Relaxed point defects in WRuCo2 (Cmcm)

Each is one defect in a periodic cell, named by the atoms that it adds and removes. Nearby atoms may have rearranged, and its site needn't be the most stable one. Unless it was free, the lattice is the bulk crystal's, which may come from another functional.

One Co vacancy (Co31Ru16W16, net moment 1.8 μB), relaxed in r2SCAN:
63
Lattice="-5.2517 0 8.4185 -5.2517 0 -8.4185 5.2517 -9.0016 0" pbc="T T T"
Ru 0.023 -7.565 -5.282
W -2.633 -7.526 -5.259
Co -3.917 -5.23 -5.256
Co -1.323 -5.234 -5.262
W -5.247 -3.018 -5.262
Ru -2.623 -3.044 -5.266
Co -6.55 -0.729 -5.271
Co -3.96 -0.732 -5.245
Co -1.303 -8.27 -3.15
Co 1.305 -8.276 -3.156
W 0.008 -5.985 -3.173
Co -3.923 -3.774 -3.157
Co -1.325 -3.774 -3.16
W -2.626 -1.48 -3.152
Ru -2.62 -5.961 -3.14
Ru -5.257 -1.447 -3.148
Ru 0 -7.55 -1.055
W 2.618 -7.526 -1.055
Co -6.575 -5.234 -1.051
Co -1.319 -5.231 -1.051
Co 1.335 -5.23 -1.058
Ru -2.624 -3.053 -1.054
W -5.251 -3.024 -1.05
W 0.005 -3.018 -1.052
Co -9.212 -0.732 -1.069
Co -3.955 -0.73 -1.05
Ru -5.228 -7.565 -1.032
W -2.66 -7.534 -1.003
Co -3.921 -5.234 -1.049
Ru -7.875 -3.044 -1.048
Co -6.564 -0.719 -1.041
Co -1.298 -0.729 -1.043
Co -1.254 -8.263 1.052
Co 1.297 -8.271 1.052
Co 3.927 -8.266 1.052
W -5.227 -6.017 1.052
W 0.012 -5.976 1.052
Ru -2.615 -5.934 1.052
Ru 2.635 -5.947 1.052
Co -6.575 -3.766 1.052
Co -3.932 -3.77 1.052
Co -1.313 -3.753 1.052
Co 1.336 -3.761 1.052
W -2.637 -1.476 1.052
W -7.915 -1.413 1.052
Ru -5.261 -1.447 1.052
Ru 0.014 -1.414 1.052
W -2.66 -7.534 3.108
Co -6.564 -0.719 3.146
Ru 0 -7.55 3.16
Co -3.921 -5.234 3.154
Co -1.319 -5.231 3.156
Ru -2.624 -3.053 3.158
W -5.251 -3.024 3.155
Co -3.955 -0.73 3.155
Ru -2.62 -5.961 5.245
Co -1.303 -8.27 5.255
Co 1.305 -8.276 5.261
W 0.008 -5.985 5.278
Co -3.923 -3.774 5.262
Co -1.325 -3.774 5.264
W -2.626 -1.48 5.257
Ru -5.257 -1.447 5.253
